Relaxed surfaces of Mn2CoAl (F-43m)

Miller indices refer to the conventional cell with roughly a = 5.7 Å. A slab's termination, or an adsorbate's site, needn't be the most stable one. Unless it was free, the lattice is the bulk crystal's, which may come from another functional.

A (110) slab with CO2H added as an adsorbate (Al10CCo10HMn20O2, net moment 14 μB), relaxed in RPBE with the first 24 atoms held:
44
Lattice="4.105 5.8053 0 -4.105 5.8053 0 0 0 22.49" pbc="T T F"
Al -2.052 4.279 5.732
Al 2.052 4.279 5.732
Mn 0 0.016 5.835
Mn 0 5.822 5.835
Co 0 2.938 5.946
Mn -2.052 7.281 5.896
Mn 2.052 7.281 5.896
Co 0 8.743 5.946
Mn -2.052 2.923 7.925
Mn 2.052 2.923 7.925
Mn 0 4.35 7.944
Co -2.052 5.789 7.909
Co 2.052 5.789 7.909
Mn 0 10.155 7.944
Al 0 1.451 7.961
Al 0 7.257 7.961
Co 0 2.907 9.995
Al -2.052 4.364 9.995
Al 2.052 4.364 9.995
Mn 0 5.8 9.995
Mn -2.052 7.245 9.995
Mn 2.052 7.245 9.995
Co 0 8.713 9.995
Mn 0 11.606 9.995
Al 0.003 1.425 12.038
Mn 2.042 2.895 12.03
Mn 0.011 4.362 12.036
Al 0.005 7.262 12.019
Mn -0.006 10.157 12.047
Mn -2.028 2.906 12.07
Co -2.056 5.786 12.079
Co 2.054 5.808 12.089
Co 0.034 8.743 14.041
Co 0.032 2.864 14.068
Al 2.063 4.246 14.122
Mn 0.047 5.851 14.144
Mn -1.98 7.277 14.097
Al -1.994 4.292 14.194
Mn -4.054 5.819 14.228
Mn 2.066 7.27 14.17
C -0.219 2.134 15.773
O 3.415 6.715 15.91
H 0.281 3.633 16.781
O -0.038 2.728 16.972

A (110) slab with CO2H added as an adsorbate (Al10CCo10HMn20O2, net moment 13.9 μB), relaxed in RPBE with the first 24 atoms held:
44
Lattice="4.105 5.8053 0 -4.105 5.8053 0 0 0 22.49" pbc="T T F"
Al -2.052 4.279 5.732
Al 2.052 4.279 5.732
Mn 0 0.016 5.835
Mn 0 5.822 5.835
Co 0 2.938 5.946
Mn -2.052 7.281 5.896
Mn 2.052 7.281 5.896
Co 0 8.743 5.946
Mn -2.052 2.923 7.925
Mn 2.052 2.923 7.925
Mn 0 4.35 7.944
Co -2.052 5.789 7.909
Co 2.052 5.789 7.909
Mn 0 10.155 7.944
Al 0 1.451 7.961
Al 0 7.257 7.961
Co 0 2.907 9.995
Al -2.052 4.364 9.995
Al 2.052 4.364 9.995
Mn 0 5.8 9.995
Mn -2.052 7.245 9.995
Mn 2.052 7.245 9.995
Co 0 8.713 9.995
Mn 0 11.606 9.995
Al 0.004 1.424 12.038
Mn 2.042 2.898 12.032
Mn 0.011 4.365 12.036
Al 0.005 7.262 12.018
Mn -0.005 10.157 12.046
Mn -2.027 2.907 12.068
Co -2.056 5.786 12.079
Co 2.056 5.806 12.09
Co 0.034 8.742 14.04
Co 0.033 2.868 14.06
Al 2.061 4.243 14.138
Mn 0.046 5.855 14.149
Mn -1.984 7.277 14.096
Al -1.993 4.287 14.198
Mn -4.057 5.807 14.227
Mn 2.07 7.271 14.164
C -0.188 2.16 15.773
O -0.637 0.924 15.93
O 0.012 2.81 16.945
H -0.221 2.182 17.665

A (110) slab with CO2H added as an adsorbate (Al10CCo10HMn20O2, net moment 14.4 μB), relaxed in RPBE with the first 24 atoms held:
44
Lattice="4.105 5.8053 0 -4.105 5.8053 0 0 0 22.49" pbc="T T F"
Al -2.052 4.279 5.732
Al 2.052 4.279 5.732
Mn 0 0.016 5.835
Mn 0 5.822 5.835
Co 0 2.938 5.946
Mn -2.052 7.281 5.896
Mn 2.052 7.281 5.896
Co 0 8.743 5.946
Mn -2.052 2.923 7.925
Mn 2.052 2.923 7.925
Mn 0 4.35 7.944
Co -2.052 5.789 7.909
Co 2.052 5.789 7.909
Mn 0 10.155 7.944
Al 0 1.451 7.961
Al 0 7.257 7.961
Co 0 2.907 9.995
Al -2.052 4.364 9.995
Al 2.052 4.364 9.995
Mn 0 5.8 9.995
Mn -2.052 7.245 9.995
Mn 2.052 7.245 9.995
Co 0 8.713 9.995
Mn 0 11.606 9.995
Al 0.008 1.453 12.013
Mn 2.051 8.704 12.034
Mn 0.004 10.159 12.016
Mn -0.002 4.362 12.052
Co -2.052 5.812 12.109
Co 2.049 5.793 12.063
Al -0.008 7.224 12.066
Mn -2.045 8.701 12.054
Co 0.02 2.922 14.012
Co 0.037 8.783 14.004
Al -2.016 4.272 14.146
Mn -4.074 5.818 14.12
Mn 2.08 7.3 14.058
Al 2.08 4.304 14.152
Mn -2.038 7.315 14.244
Mn 0.04 5.845 14.318
O -0.071 5.988 16.319
O -1.921 7.299 16.294
C -0.992 6.668 16.882
H -0.972 6.704 17.987
